Relaxed structures: Cu3Sn with Ni on 9 of 30 Cu sites

The cell and atoms relaxed within their starting symmetry. The learned potential PET-MAD chose the sites of any additives.

The crystal (Cu21Ni9Sn10), relaxed in r2SCAN:
{"group": "Pm", "cell": {"a": 5.453, "b": 4.301, "c": 23.125, "beta": 96.59}, "sites": [["Cu", "1a", 0.027, 0, 0.0626], ["Cu", "1a", 0.037, 0, 0.5654], ["Cu", "1a", 0.1417, 0, 0.2622], ["Cu", "1a", 0.2125, 0, 0.9672], ["Cu", "1a", 0.2221, 0, 0.4606], ["Cu", "1a", 0.3366, 0, 0.6594], ["Cu", "1a", 0.417, 0, 0.8592], ["Cu", "1a", 0.4291, 0, 0.3665], ["Cu", "1a", 0.6241, 0, 0.7646], ["Cu", "1a", 0.7453, 0, 0.9682], ["Cu", "1a", 0.8454, 0, 0.1675], ["Cu", "1b", 0.1568, 0.5, 0.832], ["Cu", "1b", 0.3753, 0.5, 0.2353], ["Cu", "1b", 0.5712, 0.5, 0.6331], ["Cu", "1b", 0.5835, 0.5, 0.1406], ["Cu", "1b", 0.6632, 0.5, 0.3403], ["Cu", "1b", 0.7783, 0.5, 0.5392], ["Cu", "1b", 0.7837, 0.5, 0.0332], ["Cu", "1b", 0.8585, 0.5, 0.7384], ["Cu", "1b", 0.9629, 0.5, 0.4345], ["Cu", "1b", 0.9672, 0.5, 0.9381], ["Ni", "1a", 0.1257, 0, 0.7632], ["Ni", "1a", 0.3426, 0, 0.1687], ["Ni", "1a", 0.5374, 0, 0.5652], ["Ni", "1a", 0.9291, 0, 0.3663], ["Ni", "1b", 0.0712, 0.5, 0.6337], ["Ni", "1b", 0.2681, 0.5, 0.0338], ["Ni", "1b", 0.462, 0.5, 0.4346], ["Ni", "1b", 0.6567, 0.5, 0.8332], ["Ni", "1b", 0.8767, 0.5, 0.2348], ["Sn", "1a", 0.5228, 0, 0.0684], ["Sn", "1a", 0.6478, 0, 0.2661], ["Sn", "1a", 0.7215, 0, 0.4649], ["Sn", "1a", 0.8408, 0, 0.6638], ["Sn", "1a", 0.9188, 0, 0.8617], ["Sn", "1b", 0.0855, 0.5, 0.136], ["Sn", "1b", 0.1578, 0.5, 0.3359], ["Sn", "1b", 0.2783, 0.5, 0.535], ["Sn", "1b", 0.355, 0.5, 0.7338], ["Sn", "1b", 0.4638, 0.5, 0.933]]}
